Relaxed structures from a DFT study of these cases:
- Sn on Ga's site with added H near the interface of amorphous Al2O3 on amorphous InGaZnO4
- Sn on Ga's site near the interface of amorphous Al2O3 on amorphous InGaZnO4

They can include metastable forms and reference structures, such as a clean host or a free molecule. Learned potentials proposed many of the starting structures, and made any amorphous part.

A periodic cell (Al52Ga19HIn20O158SnZn20), relaxed in r2SCAN:
271
Lattice="11 0 0 0 11 0 0 0 25.6374" pbc="T T T"
O 7.603 9.482 0.24
Ga 8.314 3.763 0.328
O 0.317 9.926 0.255
In 2.591 3.951 0.494
Zn 6.968 0.257 0.67
Zn 3.588 0.543 0.702
O 5.721 7.186 0.683
Ga 5.71 5.295 1.079
O 8.97 5.337 1.124
In 10.952 6.149 1.147
In 3.582 7.503 1.12
O 1.402 7.724 1.145
In 9.448 9.103 1.062
O 5.88 3.227 1.177
O 3.858 5.376 1.325
O 3.092 2.209 1.639
O 9.123 2.662 1.593
O 3.401 9.812 1.606
Zn 0.024 2.902 1.654
O 0.453 0.983 1.758
Zn 1.524 9.656 1.846
O 0.946 4.503 2.175
O 5.874 0.301 2.339
O 9.706 7.542 2.529
O 8.875 10.602 2.473
Ga 5.856 2.123 2.583
O 6.409 5.518 2.865
Zn 8.487 5.819 2.998
Ga 10.442 0.298 3.122
O 4.266 7.69 3.124
Ga 2.852 2.013 3.433
Zn 8.9 2.857 3.493
O 0.491 9.739 3.519
In 4.334 9.875 3.51
O 7.209 2.102 3.84
O 1.168 6.764 3.755
O 4.61 2.677 3.865
Ga 1.404 4.91 3.943
Ga 10.817 7.992 3.937
Zn 4.998 4.67 3.958
O 2.934 0.345 4.148
In 7.426 10.92 4.099
In 6.041 7.277 4.247
O 9.423 4.512 4.275
O 6.146 9.318 4.318
O 1.663 3.032 4.355
O 10.162 1.47 4.505
Zn 2.957 7.148 4.465
O 3.244 5.188 4.584
O 7.948 6.822 4.934
Zn 1.69 10.134 5.082
O 3.12 8.875 5.284
Ga 5.663 2.388 5.49
O 8.807 10.119 5.487
Zn 0.066 3.028 5.598
O 6.156 4.187 5.554
O 10.665 8.156 5.733
O 6.347 0.752 5.791
O 0.862 4.942 5.871
In 8.306 4.931 5.961
O 5.041 6.803 6.103
In 2.76 4.041 6.358
In 9.849 0.555 6.535
O 4.05 2.312 6.545
In 8.64 8.245 6.477
Zn 0.24 6.559 6.637
O 0.921 10.719 6.793
O 9.676 2.666 7
Zn 2.621 0.941 7.111
O 1.41 2.563 7.147
In 4.098 8.312 7.105
Zn 5.683 5.344 7.281
O 9.391 6.323 7.335
O 4.206 10.363 7.517
O 1.843 7.664 7.596
O 6.873 8.817 7.563
In 6.348 10.89 7.64
O 7.457 4.434 7.803
O 3.99 4.517 8.049
Ga 0.906 9.28 8.012
O 8.382 0.427 8.098
O 6.041 1.916 8.496
In 8.082 2.559 8.524
Ga 4.351 2.685 8.467
O 10.192 8.963 8.625
In 0.193 3.044 8.778
Zn 8.615 5.508 8.992
O 3.184 1.288 9.069
O 5.944 6.189 9.103
Zn 1.981 6.774 9.236
O 1.985 9.881 9.437
Ga 3.883 10.374 9.38
O 10.713 1.109 9.519
O 4.395 8.439 9.518
In 6.629 8.184 9.559
O 9.453 3.827 9.673
Zn 1.457 0.668 10.035
O 1.667 3.849 10.024
In 9.103 10.843 10.037
Ga 4.773 5.215 10.104
Ga 10.045 7.902 10.173
O 5.452 10.805 10.238
O 4.595 3.355 10.349
O 8.413 6.993 10.254
O 0.418 6.71 10.378
O 3.166 6.175 10.548
O 7.931 1.616 10.581
Zn 5.954 1.697 10.617
H 2.262 9.419 10.904
Ga 2.907 2.961 11.194
O 9.948 9.355 11.35
Sn 4.168 7.654 11.554
O 2.11 1.376 11.675
In 9.177 2.83 11.717
In 1.109 5.18 11.68
O 2.855 9.297 11.705
O 5.454 5.991 11.812
Zn 7.597 6.303 11.987
O 5.763 8.7 12.16
Zn 5.457 10.627 12.29
O 5.109 1.51 12.409
O 10.957 3.555 12.352
O 8.164 4.556 12.419
O 2.845 4.207 12.53
O 10.048 1.057 12.812
Ga 0.892 1.243 13.051
Ga 9.757 8.954 13.142
O 8.226 7.818 13.185
Zn 4.322 5.066 13.304
O 3.326 7.379 13.367
Ga 2.138 9.036 13.424
O 0.461 8.195 13.524
O 0.513 5.564 13.694
O 7.714 2.267 13.842
Ga 5.866 2.245 13.854
Ga 6.651 8.51 13.851
O 1.485 10.726 13.941
O 5.887 4.105 14.13
Al 7.861 4.111 14.088
O 6.387 10.312 14.123
Al 0.087 3.926 14.153
O 1.026 2.449 14.391
O 9.491 9.946 14.642
In 9.273 1.089 14.823
Al 0.551 6.909 14.752
O 9.467 3.722 14.906
O 7.586 5.61 15.066
O 3.087 9.195 15.093
O 5.718 7.587 15.218
O 4.113 5.694 15.298
Al 3.685 7.492 15.295
O 5.35 1.523 15.496
Al 5.854 5.491 15.616
O 1.996 6.768 15.696
Al 1.952 10.441 15.677
Al 6.225 10.987 15.737
O 10.174 7.232 15.774
O 3.091 3.397 15.886
Al 1.437 2.501 16.136
O 0.694 4.257 16.089
Al 2.473 5.049 16.087
Al 9.816 9.001 16.121
Al 8.577 6.534 16.239
O 7.864 0.345 16.295
O 2.293 0.985 16.357
O 8.143 8.32 16.382
O 0.477 9.675 16.406
O 10.559 1.862 16.549
Al 4.577 2.769 16.54
Al 9.822 3.55 16.733
O 5.741 4.106 16.822
O 5.523 9.758 16.786
Al 6.46 8.182 16.93
O 8.071 2.824 17.306
O 8.972 5.117 17.262
O 6.779 6.364 17.346
O 3.998 7.659 17.304
Al 7.282 4.359 17.66
O 2.746 10.144 17.733
Al 7.907 1.172 17.85
O 2.531 5.223 17.861
Al 4.214 9.307 17.878
O 4.283 1.94 18.033
O 1.567 2.579 18.097
Al 1.003 9.578 18.11
Al 2.636 1.033 18.208
Al 2.766 6.878 18.354
O 10.351 3.509 18.546
O 1.391 7.936 18.572
O 10.204 9.1 18.586
O 6.479 0.523 18.678
Al 10.902 1.785 18.664
Al 1.179 4.305 18.671
O 6.697 8.477 18.721
O 9.332 0.825 18.82
O 0.889 0.205 18.857
O 0.143 5.745 18.933
Al 9.477 5.044 19.233
Al 7.217 6.788 19.168
O 8.959 6.843 19.328
Al 10.716 7.437 19.294
O 7.476 4.746 19.375
Al 5.12 1.497 19.545
O 4.556 9.343 19.666
Al 9.497 10.301 19.691
Al 6.386 9.955 19.816
O 3.326 0.862 19.961
O 3.479 6.741 19.969
O 1.912 4.239 20.364
O 5.963 6.385 20.369
O 0.47 1.917 20.474
O 6.011 2.792 20.491
O 8.004 10.141 20.522
Al 0.998 0.204 20.748
Al 6.175 4.621 20.811
Al 4.863 7.758 20.768
O 5.587 0.338 20.921
O 2.058 9.736 20.868
O 9.778 4.719 20.966
O 0.11 7.482 21.027
Al 3.753 10.43 20.998
Al 2.971 5.475 21.081
O 10.457 10.388 21.119
Al 1.326 2.999 21.497
O 6.218 8.767 21.486
O 4.4 4.573 21.652
Al 0.068 5.786 21.83
Al 1.668 8.17 21.798
Al 6.626 1.651 21.852
O 3.634 8.264 22.029
O 1.842 6.287 22.17
Al 7.607 9.607 22.161
O 8.291 2.339 22.273
O 7.206 4.857 22.323
Al 8.887 4.196 22.412
O 2.717 2.462 22.526
O 1.03 0.47 22.562
O 0.46 3.984 22.647
O 3.882 10.923 22.793
Al 4.17 3.373 22.934
Al 10.63 10.249 22.902
O 7.009 0.096 23.03
O 9.08 9.082 23.014
O 5.634 2.398 23.146
O 9.805 5.942 23.116
Al 2.497 0.863 23.336
O 0.786 8.861 23.298
O 5.042 6.441 23.609
Al 6.597 5.767 23.724
Al 4.167 7.914 23.659
Al 9.296 7.467 23.782
Al 5.37 10.824 23.763
Al 8.739 1.732 23.896
O 10.028 0.538 24.214
O 9.337 3.549 24.222
O 7.597 7.171 24.214
Al 0.122 3.945 24.34
O 5.387 9.122 24.274
O 4.088 3.487 24.698
O 2.854 8.046 24.791
O 2.18 0.545 24.994
Al 5.738 2.646 25.033
Al 1.074 8.402 25.033
O 6.717 4.612 25.103
O 5.22 0.816 25.239
O 7.526 1.956 25.189
O 1.016 5.166 25.211
O 10.287 7.677 25.241
Al 6.58 8.224 25.235
O 0.618 2.591 25.353
Al 0.478 0.757 25.529

A periodic cell (Al52Ga19HIn20O158SnZn20, charge +2), relaxed in r2SCAN:
271
Lattice="11 0 0 0 11 0 0 0 25.6374" pbc="T T T"
O 7.569 9.479 0.222
O 0.271 9.915 0.234
Ga 8.294 3.744 0.309
In 2.571 3.941 0.492
Zn 6.949 0.256 0.658
Zn 3.549 0.536 0.658
O 5.705 7.178 0.657
In 9.407 9.082 1.04
Ga 5.692 5.294 1.071
O 8.975 5.309 1.107
In 3.574 7.498 1.054
O 1.386 7.716 1.137
O 5.856 3.223 1.176
In 10.95 6.134 1.159
O 3.838 5.373 1.331
O 3.097 2.192 1.636
O 9.074 2.641 1.605
Zn 10.976 2.888 1.623
O 3.349 9.809 1.577
O 0.42 0.968 1.739
Zn 1.472 9.65 1.815
O 0.934 4.45 2.179
O 5.842 0.276 2.352
O 9.639 7.537 2.531
O 8.798 10.595 2.457
Ga 5.798 2.108 2.568
O 6.394 5.533 2.87
Zn 8.46 5.796 2.956
Ga 10.368 0.303 3.073
O 4.305 7.685 3.063
Ga 2.841 1.999 3.421
Zn 8.843 2.858 3.495
O 0.404 9.726 3.476
In 4.292 9.869 3.453
O 1.038 6.682 3.708
O 7.146 2.09 3.846
O 4.589 2.669 3.893
Zn 4.973 4.673 3.945
Ga 10.752 7.982 3.938
Ga 1.343 4.842 3.964
In 7.377 10.898 4.102
O 2.941 0.351 4.173
Zn 2.863 7.098 4.189
O 9.371 4.515 4.267
In 6.037 7.3 4.251
O 1.656 2.984 4.381
O 6.033 9.358 4.448
O 10.113 1.455 4.491
O 3.206 5.174 4.58
O 7.928 6.849 4.977
Zn 1.604 10.185 4.989
O 2.938 8.813 5.067
Ga 5.709 2.385 5.48
O 8.78 10.056 5.456
Zn 0.103 2.94 5.634
O 6.139 4.206 5.552
O 10.685 8.124 5.752
O 6.55 0.842 5.921
O 0.856 4.871 5.901
In 8.284 4.953 5.954
O 5.052 6.8 6.108
In 2.79 3.985 6.361
In 9.776 0.525 6.479
In 8.684 8.211 6.51
O 4.132 2.262 6.611
Zn 0.275 6.505 6.657
O 0.872 10.736 6.717
In 3.831 8.229 6.843
O 9.726 2.601 7.039
Zn 2.688 0.872 7.097
O 1.495 2.491 7.17
Zn 5.659 5.309 7.273
O 9.414 6.289 7.365
O 4.155 10.197 7.396
O 1.788 7.67 7.561
In 6.378 10.792 7.646
O 7.032 8.775 7.663
O 7.455 4.401 7.795
Ga 0.815 9.292 7.877
O 8.443 0.388 8.146
O 3.994 4.45 8.078
In 8.074 2.527 8.52
Ga 4.393 2.604 8.552
O 10.118 9.017 8.583
O 6.072 1.835 8.653
In 0.221 2.965 8.767
Zn 8.616 5.462 8.996
O 3.326 1.045 9.102
O 5.832 6.122 9.104
Ga 3.913 10.163 9.28
O 1.953 9.656 9.367
O 10.982 1.019 9.486
Zn 2.031 7.478 9.495
In 6.428 8.096 9.5
O 4.235 8.286 9.561
O 9.455 3.772 9.666
O 5.797 10.344 9.749
O 1.649 3.794 10.01
Ga 4.541 5.183 10.008
In 9.348 10.936 10.013
Zn 1.655 0.438 10.138
Ga 9.918 7.907 10.089
O 8.257 7.048 10.173
O 0.344 6.829 10.329
O 4.491 3.341 10.368
Zn 6.118 1.183 10.564
O 8.053 1.504 10.585
O 3.004 6.231 10.602
Ga 2.861 2.979 11.225
O 9.717 9.342 11.282
In 1.05 5.207 11.511
Sn 4.188 7.612 11.585
O 2.167 1.363 11.714
In 9.135 2.833 11.764
O 5.37 5.93 11.783
Zn 7.49 6.294 11.943
O 3.318 9.466 11.953
O 5.89 8.569 12.095
O 5.236 1.224 12.258
O 10.904 3.647 12.314
O 8.107 4.573 12.379
O 2.812 4.264 12.527
Zn 4.995 10.371 12.603
O 10.095 1.026 12.73
Ga 0.896 1.308 13.037
Ga 9.736 8.955 13.096
O 8.272 7.748 13.198
Zn 4.452 4.804 13.266
H 2.658 6.418 13.324
Ga 2.119 9.244 13.338
O 3.18 7.239 13.353
O 0.499 8.285 13.404
O 0.636 5.65 13.597
Ga 5.978 2.032 13.704
O 7.827 2.213 13.753
Ga 6.71 8.462 13.855
O 5.905 3.849 13.98
O 1.462 10.824 13.989
Al 0.079 4.038 14.104
Al 7.774 4.112 14.051
O 6.288 10.229 14.148
O 1.006 2.546 14.327
O 9.464 9.928 14.603
Al 0.574 6.996 14.664
In 9.322 1.053 14.79
O 9.433 3.881 14.843
O 7.434 5.632 15.01
O 3.091 9.198 14.991
O 5.675 7.641 15.235
O 4.115 5.724 15.277
O 5.347 1.482 15.391
Al 3.661 7.528 15.402
O 10.165 7.25 15.643
O 1.978 6.802 15.665
Al 1.983 10.445 15.711
Al 6.203 10.968 15.75
O 3.078 3.425 15.828
Al 5.805 5.702 15.815
O 0.675 4.31 16.027
Al 1.413 2.543 16.073
Al 2.454 5.068 16.059
Al 8.591 6.511 16.076
Al 9.803 9.002 16.107
O 7.859 0.313 16.256
O 2.272 1.032 16.312
O 8.135 8.28 16.325
O 10.527 1.903 16.43
Al 4.588 2.778 16.422
O 0.469 9.666 16.358
Al 9.788 3.587 16.663
O 5.734 4.125 16.757
O 5.495 9.765 16.812
Al 6.487 8.24 16.957
O 8.058 2.817 17.233
O 8.896 5.153 17.191
O 3.927 7.681 17.297
O 6.639 6.414 17.351
Al 7.26 4.325 17.632
O 2.712 10.15 17.617
Al 7.906 1.171 17.802
O 2.502 5.245 17.829
O 4.293 1.96 17.937
Al 4.175 9.324 17.886
O 1.527 2.612 18.047
Al 2.628 1.088 18.149
Al 0.963 9.598 18.076
Al 2.712 6.888 18.366
O 10.307 3.529 18.481
O 10.154 9.114 18.514
O 6.477 0.543 18.638
Al 1.148 4.332 18.642
O 1.357 7.969 18.563
Al 10.888 1.815 18.663
O 6.727 8.511 18.723
O 0.886 0.226 18.813
O 9.334 0.836 18.769
O 0.103 5.767 18.869
Al 9.445 5.061 19.211
Al 7.189 6.793 19.159
O 7.452 4.759 19.332
O 8.928 6.852 19.316
Al 10.677 7.452 19.271
Al 5.115 1.525 19.479
O 4.533 9.352 19.644
Al 9.465 10.312 19.655
Al 6.371 9.978 19.81
O 3.331 0.886 19.874
O 3.45 6.749 19.957
O 1.87 4.263 20.339
O 0.452 1.93 20.443
O 5.936 6.397 20.355
O 5.989 2.811 20.454
O 7.985 10.191 20.515
Al 0.974 0.209 20.716
Al 6.142 4.631 20.799
Al 4.838 7.77 20.762
O 2.061 9.765 20.841
O 5.559 0.362 20.877
O 9.767 4.72 20.934
O 0.098 7.487 20.994
Al 3.748 10.481 20.96
Al 2.943 5.484 21.075
O 10.448 10.368 21.069
Al 1.296 3.015 21.479
O 6.195 8.792 21.457
O 4.371 4.578 21.638
Al 6.598 1.667 21.824
Al 0.049 5.794 21.814
Al 1.654 8.184 21.775
O 3.606 8.26 22.013
Al 7.587 9.623 22.145
O 8.266 2.348 22.247
O 1.816 6.295 22.162
O 7.184 4.862 22.301
Al 8.87 4.204 22.389
O 0.994 0.481 22.526
O 2.688 2.467 22.497
O 0.43 3.989 22.635
O 3.862 10.944 22.762
Al 4.14 3.376 22.921
Al 10.603 10.248 22.867
O 6.979 0.108 23.008
O 9.059 9.084 22.989
O 5.608 2.407 23.128
O 9.776 5.944 23.087
Al 2.462 0.865 23.306
O 0.761 8.867 23.272
O 5.021 6.443 23.6
Al 4.139 7.912 23.637
Al 6.576 5.763 23.711
Al 5.344 10.832 23.745
Al 9.273 7.466 23.761
Al 8.708 1.731 23.867
O 9.998 0.536 24.184
O 9.312 3.548 24.207
O 7.576 7.169 24.194
Al 0.098 3.942 24.33
O 5.352 9.126 24.255
O 4.058 3.48 24.689
O 2.818 8.043 24.763
O 2.141 0.534 24.963
Al 5.714 2.65 25.018
Al 1.036 8.394 25.007
O 6.691 4.607 25.097
O 5.2 0.815 25.232
O 7.503 1.956 25.176
O 0.998 5.153 25.215
O 10.265 7.659 25.227
Al 6.553 8.222 25.202
O 0.584 2.58 25.341
Al 0.437 0.746 25.496

A periodic cell (Al52Ga19HIn20O158SnZn20, charge +2), relaxed in r2SCAN:
271
Lattice="11 0 0 0 11 0 0 0 25.6374" pbc="T T T"
O 7.578 9.485 0.224
O 0.291 9.918 0.242
Ga 8.31 3.751 0.305
In 2.584 3.93 0.505
Zn 6.962 0.262 0.659
Zn 3.564 0.526 0.653
O 5.691 7.2 0.676
In 9.42 9.096 1.036
Ga 5.697 5.304 1.058
O 8.977 5.319 1.107
In 3.562 7.497 1.098
O 1.387 7.721 1.147
O 5.853 3.22 1.173
In 10.954 6.135 1.159
O 3.846 5.365 1.358
O 3.09 2.171 1.649
O 9.088 2.642 1.594
Zn 10.987 2.879 1.627
O 3.356 9.817 1.597
O 0.435 0.962 1.755
Zn 1.478 9.655 1.841
O 0.937 4.445 2.184
O 5.845 0.278 2.351
O 9.645 7.546 2.516
O 8.816 10.609 2.456
Ga 5.794 2.108 2.566
O 6.368 5.553 2.856
Zn 8.426 5.84 2.938
Ga 10.387 0.294 3.096
O 4.216 7.713 3.135
Ga 2.821 1.955 3.433
Zn 8.839 2.873 3.475
O 0.426 9.724 3.515
In 4.287 9.882 3.482
O 1.046 6.688 3.715
O 7.148 2.102 3.839
O 4.568 2.646 3.884
Zn 4.923 4.663 3.865
Ga 10.75 7.975 3.932
Ga 1.34 4.851 3.961
In 7.367 10.915 4.09
O 2.9 0.302 4.206
O 9.361 4.534 4.242
In 5.951 7.298 4.297
O 1.668 2.982 4.402
Zn 2.835 7.115 4.358
O 6.037 9.361 4.434
O 10.127 1.468 4.504
O 3.192 5.175 4.58
O 7.876 6.864 4.921
Zn 1.596 10.11 5.096
O 2.896 8.739 5.335
O 8.787 10.074 5.412
Ga 5.682 2.409 5.48
O 6.09 4.237 5.488
Zn 0.092 2.948 5.63
O 10.636 8.096 5.74
O 6.504 0.852 5.907
O 0.828 4.869 5.912
In 8.231 4.97 5.893
O 5.026 6.846 6.186
In 2.783 3.958 6.327
In 8.616 8.234 6.442
In 9.806 0.506 6.465
O 4.124 2.277 6.616
Zn 0.18 6.493 6.663
O 0.847 10.66 6.823
Zn 2.705 0.841 7.144
O 9.737 2.608 7.066
In 3.789 8.159 7.142
O 1.492 2.495 7.223
Zn 5.615 5.295 7.23
O 9.285 6.332 7.338
O 4.113 10.232 7.45
In 6.286 10.833 7.644
O 7.413 4.33 7.694
O 7.07 8.853 7.71
O 1.664 7.478 7.816
O 3.954 4.502 8.045
O 8.403 0.447 8.071
Ga 0.904 9.219 8.068
In 8.079 2.566 8.542
Ga 4.339 2.676 8.582
O 10.13 9.104 8.647
O 6.044 1.953 8.697
In 0.147 3.085 8.712
Zn 8.301 5.592 8.921
O 3.329 1.143 9.102
O 6.034 6.091 9.086
Zn 1.697 6.281 9.432
O 4.303 8.294 9.42
O 1.957 9.87 9.431
Ga 3.858 10.2 9.366
In 6.441 8.193 9.556
O 10.881 1.273 9.716
O 9.431 4.022 9.677
O 5.756 10.42 9.76
In 9.377 10.902 9.835
O 1.323 4.271 10.021
Zn 1.651 0.656 10.105
Ga 4.748 5.231 10.069
Ga 9.839 8.011 10.132
O 8.212 7.128 10.223
O 4.29 3.462 10.407
O 0.068 6.744 10.411
Zn 6.066 1.238 10.534
O 8.05 1.467 10.518
O 3.208 6.185 10.553
Ga 2.566 3.413 11.173
O 9.665 9.447 11.295
In 10.471 5.065 11.413
Sn 4.146 7.671 11.523
O 2.102 1.698 11.64
O 5.483 5.978 11.79
O 3.397 9.608 11.795
In 9.111 2.35 11.983
Zn 7.473 6.373 11.997
O 5.946 8.58 11.979
O 5.304 1.26 12.253
O 10.841 3.317 12.392
O 8.456 4.714 12.367
Zn 5.064 10.398 12.527
O 2.826 4.368 12.749
O 10.181 0.749 12.915
H 2.153 5.067 12.856
Ga 0.988 1.278 13.034
Ga 9.822 9.1 13.12
O 8.349 7.821 13.194
Zn 4.55 5.05 13.326
O 3.323 7.423 13.31
O 0.557 8.325 13.327
Ga 2.298 9.162 13.294
O 0.377 5.55 13.423
Ga 6.005 2.1 13.677
O 7.894 2.197 13.739
O 6.053 3.924 13.779
Ga 6.75 8.493 13.786
O 1.664 10.806 13.898
Al 7.885 4.163 14.007
O 6.327 10.252 14.1
Al 0.093 3.952 14.169
O 1.025 2.467 14.378
Al 0.615 6.935 14.456
O 9.514 9.881 14.733
In 9.413 0.982 14.939
O 9.452 3.807 14.9
O 7.529 5.648 14.993
O 3.2 9.237 15.03
O 4.224 5.734 15.233
Al 3.699 7.524 15.231
O 5.8 7.654 15.211
O 5.396 1.528 15.354
O 2.023 6.729 15.458
O 10.297 7.21 15.586
Al 2.071 10.458 15.654
Al 6.22 10.982 15.704
O 3.142 3.44 15.814
Al 5.896 5.766 15.818
O 0.739 4.305 15.967
Al 2.506 5.081 16.018
Al 8.732 6.494 16.029
Al 1.494 2.551 16.1
Al 9.95 8.924 16.186
O 7.85 0.36 16.265
O 2.338 1.03 16.311
O 0.593 9.672 16.344
Al 4.644 2.796 16.424
O 8.276 8.207 16.408
O 10.58 1.898 16.519
Al 9.785 3.561 16.717
O 5.812 4.134 16.683
O 5.583 9.761 16.791
Al 6.6 8.246 16.943
O 8.942 5.159 17.194
O 3.943 7.668 17.233
O 8.089 2.83 17.293
O 6.65 6.408 17.377
Al 7.29 4.362 17.633
O 2.811 10.182 17.663
Al 7.916 1.177 17.834
O 2.521 5.267 17.787
Al 4.249 9.293 17.844
O 4.354 1.984 17.937
O 1.591 2.626 18.04
Al 2.694 1.082 18.149
Al 1.075 9.612 18.061
Al 2.775 6.896 18.346
O 10.212 9.111 18.444
O 10.361 3.539 18.494
Al 10.931 1.807 18.637
Al 1.195 4.341 18.642
O 1.413 7.972 18.552
O 6.499 0.539 18.657
O 6.776 8.519 18.718
O 0.933 0.23 18.803
O 9.367 0.823 18.76
O 0.144 5.773 18.863
Al 9.486 5.076 19.221
Al 7.232 6.805 19.166
O 7.491 4.776 19.338
O 8.975 6.866 19.329
Al 10.732 7.457 19.258
Al 5.152 1.535 19.489
O 4.578 9.345 19.631
Al 9.506 10.289 19.625
Al 6.405 9.977 19.81
O 3.38 0.908 19.877
O 3.494 6.743 19.945
O 1.909 4.267 20.335
O 0.487 1.931 20.427
O 5.978 6.41 20.367
O 6.027 2.821 20.459
O 8.029 10.179 20.504
Al 1.005 0.21 20.705
Al 6.177 4.642 20.806
Al 4.871 7.777 20.762
O 2.105 9.774 20.835
O 5.595 0.367 20.888
O 9.803 4.727 20.939
Al 3.79 10.492 20.945
O 0.143 7.497 20.984
O 10.49 10.344 21.043
Al 2.977 5.492 21.074
Al 1.321 3.019 21.472
O 6.225 8.803 21.461
O 4.403 4.585 21.643
Al 6.626 1.676 21.832
Al 0.079 5.807 21.818
Al 1.692 8.192 21.774
O 3.633 8.244 22.018
Al 7.62 9.632 22.14
O 1.845 6.295 22.162
O 8.294 2.354 22.251
O 7.217 4.868 22.309
Al 8.903 4.21 22.394
O 1.012 0.483 22.514
O 2.711 2.468 22.493
O 0.456 3.988 22.637
O 3.885 10.944 22.754
Al 4.158 3.382 22.924
Al 10.632 10.246 22.853
O 7.01 0.114 23.013
O 9.088 9.086 22.984
O 5.629 2.415 23.131
O 9.8 5.956 23.085
Al 2.482 0.862 23.297
O 0.794 8.873 23.272
O 5.042 6.44 23.62
Al 6.6 5.767 23.715
Al 4.153 7.906 23.651
Al 5.367 10.829 23.739
Al 9.288 7.472 23.766
Al 8.729 1.73 23.87
O 10.022 0.535 24.18
O 9.337 3.552 24.211
O 7.593 7.175 24.21
Al 0.125 3.936 24.333
O 5.366 9.127 24.253
O 4.07 3.48 24.694
O 2.835 8.037 24.782
O 2.159 0.53 24.955
Al 5.726 2.646 25.02
Al 1.056 8.399 25.013
O 6.706 4.616 25.105
O 5.215 0.813 25.227
O 7.519 1.963 25.174
O 1.015 5.149 25.225
O 10.284 7.668 25.226
Al 6.557 8.226 25.213
O 0.607 2.575 25.349
Al 0.458 0.743 25.5
